Relaxed structures from a DFT study of Ni(PF3)4 adsorbed on Ni-terminated δ-Ni2Si(100) (axes b < a < c)

They can include metastable forms and reference structures, such as a clean host or a free molecule. Learned potentials proposed many of the starting structures, and made any amorphous part.

A slab (F12Ni73P4Si36), relaxed in rev-vdW-DF2 with the first 48 atoms held:
125
Lattice="13.1821 0 0 -5.6624 11.904 0 0 0 27.5" pbc="T T F"
Ni -0.02 1.707 6
Ni 10.021 3.691 6
Ni 6.881 5.675 6
Ni 3.74 7.659 6
Ni 0.599 9.643 6
Ni -2.542 11.627 6
Ni 4.464 1.849 6.646
Ni 1.323 3.833 6.646
Ni -1.818 5.817 6.646
Ni 8.223 7.801 6.646
Ni 5.083 9.785 6.646
Ni 1.942 11.769 6.646
Si 8.826 1.8 6.872
Si 5.686 3.784 6.872
Si 2.545 5.768 6.872
Si -0.596 7.752 6.872
Si -3.737 9.736 6.872
Si 6.305 11.72 6.872
Si 2.235 1.8 7.232
Si -0.905 3.784 7.232
Si 9.136 5.768 7.232
Si 5.995 7.752 7.232
Si 2.854 9.736 7.232
Si -0.286 11.72 7.232
Ni 11.055 1.849 7.459
Ni 7.914 3.833 7.459
Ni 4.773 5.817 7.459
Ni 1.632 7.801 7.459
Ni -1.508 9.785 7.459
Ni -4.649 11.769 7.459
Ni 6.571 1.707 8.104
Ni 3.43 3.691 8.104
Ni 0.289 5.675 8.104
Ni -2.851 7.659 8.104
Ni 7.19 9.643 8.104
Ni 4.049 11.627 8.104
Ni 3.47 0.277 8.508
Ni 0.33 2.261 8.508
Ni 10.371 4.245 8.508
Ni 7.23 6.229 8.508
Ni 4.09 8.213 8.508
Ni 0.949 10.197 8.508
Ni 12.169 0.135 9.154
Ni 9.028 2.119 9.154
Ni 5.887 4.103 9.154
Ni 2.747 6.087 9.154
Ni -0.394 8.071 9.154
Ni -3.535 10.055 9.154
Si 4.672 2.165 9.335
Si 1.54 4.165 9.331
Si -1.619 6.148 9.31
Si 8.423 8.121 9.346
Si 5.284 10.105 9.335
Si 7.811 0.184 9.361
Si 1.811 8.105 9.69
Si 1.191 0.142 9.788
Si 11.241 2.141 9.785
Si 8.09 4.108 9.786
Si 4.924 6.094 9.815
Si -1.321 10.062 9.795
Ni 5.561 0.094 9.922
Ni 2.421 2.092 9.904
Ni -0.692 4.113 9.886
Ni 9.314 6.053 9.91
Ni 6.172 8.027 9.914
Ni 3.034 10.027 9.929
Ni 10.036 0.236 10.539
Ni 6.908 2.199 10.533
Ni -2.552 8.181 10.529
Ni 3.759 4.182 10.591
Ni 7.509 10.149 10.552
Ni 0.714 6.305 10.735
Ni 0.021 1.771 11.049
Ni 10.058 3.739 11.045
Ni 6.894 5.714 11.041
Ni -2.506 11.679 11.04
Ni 3.569 7.636 11.064
Ni 0.659 9.561 11.079
Ni 1.334 3.85 11.549
Ni -1.817 5.794 11.518
Ni 5.075 9.721 11.54
Ni 4.444 1.821 11.553
Ni 8.22 7.766 11.582
Ni 1.909 11.712 11.594
Si 2.22 1.802 12.221
Ni 11.028 1.804 12.215
Si -0.92 3.74 12.151
Si 5.641 3.713 12.204
Ni 7.907 3.783 12.205
Si 9.137 5.738 12.237
Si -0.634 7.671 12.175
Si 6.027 7.691 12.228
Si 2.836 9.705 12.243
Ni -1.533 9.752 12.2
Si 6.261 11.63 12.233
Ni -4.659 11.745 12.21
Si 8.768 1.681 12.313
Ni 4.728 5.787 12.26
Si -3.787 9.649 12.31
Si -0.304 11.689 12.251
Si 2.473 5.709 12.382
Ni 1.591 7.811 12.797
Ni 6.529 1.664 12.883
Ni -2.849 7.597 12.881
Ni 7.172 9.608 12.912
Ni 4.045 11.55 12.893
Ni 3.416 3.643 12.992
Ni 0.179 5.555 13.067
Ni 4.121 8.092 13.394
P 1.28 8.356 14.783
P -0.342 4.904 14.983
P 3.583 3.521 15.059
F -1.887 4.75 15.289
P 4.976 8.313 15.275
F 6.431 8.993 15.314
F 1.615 9.829 15.25
F 0.105 3.439 15.387
F -0.191 8.326 15.368
F 5.026 3.552 15.703
F 3.036 2.254 15.826
F 2.92 4.633 15.966
F 1.98 7.575 15.962
F 5.332 7.045 16.143
F 0.056 5.615 16.334
F 4.343 9.201 16.417

A slab (F12Ni73P4Si36), relaxed in rev-vdW-DF2 with the first 48 atoms held:
125
Lattice="13.1821 0 0 -5.6624 11.904 0 0 0 27.5" pbc="T T F"
Ni -0.02 1.707 6
Ni 10.021 3.691 6
Ni 6.881 5.675 6
Ni 3.74 7.659 6
Ni 0.599 9.643 6
Ni -2.542 11.627 6
Ni 4.464 1.849 6.646
Ni 1.323 3.833 6.646
Ni -1.818 5.817 6.646
Ni 8.223 7.801 6.646
Ni 5.083 9.785 6.646
Ni 1.942 11.769 6.646
Si 8.826 1.8 6.872
Si 5.686 3.784 6.872
Si 2.545 5.768 6.872
Si -0.596 7.752 6.872
Si -3.737 9.736 6.872
Si 6.305 11.72 6.872
Si 2.235 1.8 7.232
Si -0.905 3.784 7.232
Si 9.136 5.768 7.232
Si 5.995 7.752 7.232
Si 2.854 9.736 7.232
Si -0.286 11.72 7.232
Ni 11.055 1.849 7.459
Ni 7.914 3.833 7.459
Ni 4.773 5.817 7.459
Ni 1.632 7.801 7.459
Ni -1.508 9.785 7.459
Ni -4.649 11.769 7.459
Ni 6.571 1.707 8.104
Ni 3.43 3.691 8.104
Ni 0.289 5.675 8.104
Ni -2.851 7.659 8.104
Ni 7.19 9.643 8.104
Ni 4.049 11.627 8.104
Ni 3.47 0.277 8.508
Ni 0.33 2.261 8.508
Ni 10.371 4.245 8.508
Ni 7.23 6.229 8.508
Ni 4.09 8.213 8.508
Ni 0.949 10.197 8.508
Ni 12.169 0.135 9.154
Ni 9.028 2.119 9.154
Ni 5.887 4.103 9.154
Ni 2.747 6.087 9.154
Ni -0.394 8.071 9.154
Ni -3.535 10.055 9.154
Si 8.425 8.122 9.343
Si 5.286 10.105 9.344
Si 7.806 0.188 9.351
Si 4.667 2.171 9.355
Si 1.526 4.155 9.355
Si -1.612 6.138 9.35
Si 1.19 0.145 9.784
Si 11.23 2.128 9.786
Si 8.09 4.112 9.79
Si 4.949 6.095 9.789
Si 1.808 8.079 9.789
Si -1.332 10.063 9.786
Ni 5.558 0.105 9.924
Ni 2.419 2.09 9.922
Ni -0.722 4.072 9.924
Ni 9.32 6.057 9.912
Ni 6.177 8.04 9.916
Ni 3.037 10.026 9.912
Ni 10.033 0.232 10.546
Ni 6.895 2.22 10.539
Ni 3.754 4.204 10.539
Ni 0.613 6.188 10.539
Ni -2.53 8.168 10.547
Ni 7.51 10.15 10.548
Ni 0.011 1.757 11.04
Ni 10.051 3.739 11.041
Ni 6.911 5.722 11.044
Ni 3.769 7.706 11.044
Ni 0.63 9.691 11.041
Ni -2.51 11.677 11.04
Ni 4.447 1.823 11.584
Ni 1.307 3.807 11.584
Ni -1.834 5.79 11.58
Ni 8.201 7.774 11.573
Ni 5.068 9.753 11.573
Ni 1.924 11.743 11.58
Si 2.224 1.781 12.249
Ni 11.032 1.813 12.202
Ni 7.891 3.795 12.209
Si 9.122 5.743 12.23
Ni 4.751 5.782 12.206
Si 5.985 7.735 12.244
Ni 1.608 7.763 12.209
Ni -1.53 9.749 12.201
Si 2.838 9.713 12.23
Ni -4.671 11.735 12.195
Si 8.772 1.714 12.307
Si 5.632 3.7 12.309
Si -0.919 3.762 12.253
Si 2.492 5.683 12.309
Si -0.65 7.666 12.307
Si -3.794 9.652 12.257
Si 6.253 11.631 12.26
Si -0.3 11.698 12.253
Ni 6.54 1.658 12.908
Ni 3.4 3.643 12.909
Ni 0.258 5.625 12.908
Ni -2.885 7.612 12.907
Ni 7.162 9.598 12.939
Ni 4.021 11.576 12.907
F 7.449 6.648 15.229
F 4.397 8.537 15.216
F -3.566 11.302 15.346
F 0.046 0.656 15.351
F -3.61 7.758 15.441
F 4.434 10.931 15.453
P 8.122 7.778 16.093
P 5.104 9.638 16.091
P -4.948 11.345 16.098
Ni 7.154 9.586 16.556
F 8.479 6.881 17.348
F 4.142 9.539 17.346
F 1.208 0.241 17.374
P 7.153 9.589 18.672
F 6.443 8.408 19.435
F 8.529 9.566 19.438
F 6.482 10.794 19.434

A slab (F12Ni73P4Si36), relaxed in rev-vdW-DF2 with the first 48 atoms held:
125
Lattice="13.1821 0 0 -5.6624 11.904 0 0 0 27.5" pbc="T T F"
Ni -0.02 1.707 6
Ni 10.021 3.691 6
Ni 6.881 5.675 6
Ni 3.74 7.659 6
Ni 0.599 9.643 6
Ni -2.542 11.627 6
Ni 4.464 1.849 6.646
Ni 1.323 3.833 6.646
Ni -1.818 5.817 6.646
Ni 8.223 7.801 6.646
Ni 5.083 9.785 6.646
Ni 1.942 11.769 6.646
Si 8.826 1.8 6.872
Si 5.686 3.784 6.872
Si 2.545 5.768 6.872
Si -0.596 7.752 6.872
Si -3.737 9.736 6.872
Si 6.305 11.72 6.872
Si 2.235 1.8 7.232
Si -0.905 3.784 7.232
Si 9.136 5.768 7.232
Si 5.995 7.752 7.232
Si 2.854 9.736 7.232
Si -0.286 11.72 7.232
Ni 11.055 1.849 7.459
Ni 7.914 3.833 7.459
Ni 4.773 5.817 7.459
Ni 1.632 7.801 7.459
Ni -1.508 9.785 7.459
Ni -4.649 11.769 7.459
Ni 6.571 1.707 8.104
Ni 3.43 3.691 8.104
Ni 0.289 5.675 8.104
Ni -2.851 7.659 8.104
Ni 7.19 9.643 8.104
Ni 4.049 11.627 8.104
Ni 3.47 0.277 8.508
Ni 0.33 2.261 8.508
Ni 10.371 4.245 8.508
Ni 7.23 6.229 8.508
Ni 4.09 8.213 8.508
Ni 0.949 10.197 8.508
Ni 12.169 0.135 9.154
Ni 9.028 2.119 9.154
Ni 5.887 4.103 9.154
Ni 2.747 6.087 9.154
Ni -0.394 8.071 9.154
Ni -3.535 10.055 9.154
Si 7.806 0.186 9.347
Si 8.428 8.121 9.346
Si 4.666 2.171 9.354
Si 1.526 4.155 9.354
Si -1.614 6.138 9.354
Si 5.286 10.107 9.351
Si 1.188 0.143 9.787
Si 11.232 2.127 9.787
Si 8.09 4.114 9.787
Si 4.948 6.095 9.789
Si 1.809 8.079 9.789
Si -1.331 10.065 9.787
Ni 5.558 0.105 9.923
Ni 2.418 2.089 9.92
Ni -0.723 4.073 9.923
Ni 9.32 6.056 9.923
Ni 6.177 8.041 9.914
Ni 3.038 10.024 9.918
Ni 10.033 0.233 10.547
Ni 6.894 2.222 10.536
Ni 3.754 4.203 10.539
Ni 0.613 6.188 10.539
Ni -2.525 8.171 10.537
Ni 7.511 10.15 10.55
Ni 0.012 1.758 11.04
Ni 10.05 3.736 11.043
Ni 6.909 5.724 11.041
Ni 3.77 7.707 11.043
Ni 0.63 9.688 11.041
Ni -2.512 11.673 11.042
Ni 4.447 1.821 11.583
Ni 1.306 3.807 11.582
Ni -1.836 5.788 11.584
Ni 8.206 7.77 11.573
Ni 5.066 9.759 11.582
Ni 1.921 11.737 11.574
Si 2.223 1.779 12.245
Ni 11.036 1.811 12.204
Ni 7.887 3.801 12.206
Ni 4.749 5.779 12.208
Si 5.981 7.729 12.236
Ni 1.609 7.763 12.207
Ni -1.526 9.747 12.206
Si 2.841 9.712 12.243
Ni -4.675 11.735 12.199
Si 8.773 1.72 12.256
Si 5.629 3.696 12.311
Si -0.919 3.761 12.251
Si 2.491 5.681 12.31
Si 9.122 5.746 12.253
Si -0.65 7.663 12.308
Si -3.785 9.652 12.266
Si 6.249 11.631 12.315
Si -0.299 11.697 12.253
Ni 6.545 1.657 12.899
Ni 3.397 3.64 12.908
Ni 0.258 5.624 12.908
Ni -2.885 7.613 12.9
Ni 7.167 9.592 12.914
Ni 4.014 11.583 12.913
F 0.178 2.143 15.298
F 7.42 9.274 15.437
F 1.558 0.203 15.54
F 3.509 11.877 15.499
F 10.116 2.157 15.765
F 5.079 9.082 15.88
P 0.409 0.958 16.31
P 10.139 0.758 16.488
P 6.349 9.774 16.507
Ni 6.288 11.788 17.069
F 1.316 1.733 17.347
F 9.066 1.072 17.605
F 6.664 8.693 17.614
P 6.399 11.864 19.165
F 11.905 1.35 19.894
F 7.716 11.379 19.883
F 5.359 11.043 20.019

A slab (F12Ni73P4Si36), relaxed in rev-vdW-DF2 with the first 48 atoms held:
125
Lattice="13.1821 0 0 -5.6624 11.904 0 0 0 27.5" pbc="T T F"
Ni -0.02 1.707 6
Ni 10.021 3.691 6
Ni 6.881 5.675 6
Ni 3.74 7.659 6
Ni 0.599 9.643 6
Ni -2.542 11.627 6
Ni 4.464 1.849 6.646
Ni 1.323 3.833 6.646
Ni -1.818 5.817 6.646
Ni 8.223 7.801 6.646
Ni 5.083 9.785 6.646
Ni 1.942 11.769 6.646
Si 8.826 1.8 6.872
Si 5.686 3.784 6.872
Si 2.545 5.768 6.872
Si -0.596 7.752 6.872
Si -3.737 9.736 6.872
Si 6.305 11.72 6.872
Si 2.235 1.8 7.232
Si -0.905 3.784 7.232
Si 9.136 5.768 7.232
Si 5.995 7.752 7.232
Si 2.854 9.736 7.232
Si -0.286 11.72 7.232
Ni 11.055 1.849 7.459
Ni 7.914 3.833 7.459
Ni 4.773 5.817 7.459
Ni 1.632 7.801 7.459
Ni -1.508 9.785 7.459
Ni -4.649 11.769 7.459
Ni 6.571 1.707 8.104
Ni 3.43 3.691 8.104
Ni 0.289 5.675 8.104
Ni -2.851 7.659 8.104
Ni 7.19 9.643 8.104
Ni 4.049 11.627 8.104
Ni 3.47 0.277 8.508
Ni 0.33 2.261 8.508
Ni 10.371 4.245 8.508
Ni 7.23 6.229 8.508
Ni 4.09 8.213 8.508
Ni 0.949 10.197 8.508
Ni 12.169 0.135 9.154
Ni 9.028 2.119 9.154
Ni 5.887 4.103 9.154
Ni 2.747 6.087 9.154
Ni -0.394 8.071 9.154
Ni -3.535 10.055 9.154
Si 4.671 2.173 9.331
Si 1.526 4.159 9.331
Si 8.422 8.123 9.339
Si 5.288 10.103 9.335
Si 7.803 0.185 9.352
Si -1.614 6.134 9.352
Si 4.969 6.127 9.691
Si 1.198 0.157 9.779
Si 11.229 2.133 9.781
Si 8.08 4.124 9.8
Si 1.823 8.076 9.801
Si -1.327 10.064 9.781
Ni 5.556 0.106 9.919
Ni 2.435 2.116 9.911
Ni -0.72 4.071 9.919
Ni 9.314 6.061 9.908
Ni 6.176 8.038 9.949
Ni 3.042 10.022 9.907
Ni 10.017 0.239 10.535
Ni 6.908 2.206 10.531
Ni 0.596 6.194 10.531
Ni -2.516 8.157 10.535
Ni 7.508 10.146 10.581
Ni 3.837 4.335 10.657
Ni 0.013 1.755 11.043
Ni 10.053 3.75 11.034
Ni 0.639 9.697 11.035
Ni -2.512 11.677 11.043
Ni 6.753 5.691 11.102
Ni 3.809 7.55 11.103
Ni 4.442 1.851 11.553
Ni 1.334 3.815 11.553
Ni -1.836 5.784 11.587
Ni 8.167 7.769 11.565
Ni 5.077 9.724 11.56
Ni 1.919 11.739 11.587
Si -3.779 9.647 12.113
Si 6.243 11.644 12.111
Si 2.224 1.782 12.238
Ni 11.024 1.826 12.197
Si 5.633 3.743 12.204
Si -0.891 3.759 12.245
Ni 7.897 3.791 12.198
Si 2.53 5.703 12.208
Si 9.099 5.745 12.213
Ni 1.602 7.768 12.2
Ni -1.517 9.748 12.197
Si 2.851 9.693 12.211
Ni -4.667 11.74 12.213
Si -0.315 11.722 12.245
Si 8.764 1.702 12.322
Si -0.656 7.654 12.322
Si 5.977 7.732 12.287
Ni 6.518 1.685 12.888
Ni 0.292 5.618 12.889
Ni 4.767 5.807 12.852
Ni -2.906 7.621 12.879
Ni 4.038 11.561 12.879
Ni 3.392 3.63 12.961
Ni 7.2 9.661 13.084
Ni 5.86 7.486 14.536
P 4.606 5.466 14.947
P 7.761 10.564 14.906
F 3.649 4.055 15.024
F 12.935 0.131 15.225
F -3.887 10.765 15.232
F 8.263 5.457 15.322
F 2.973 8.713 15.324
F 8.968 7.713 15.43
F 4.652 10.382 15.398
P 7.608 6.881 15.563
P 4.54 8.793 15.557
F 5.671 4.753 15.891
F 3.641 6.114 16.04
F 7.368 9.948 16.321
F 7.566 6.832 17.139
F 4.524 8.764 17.134
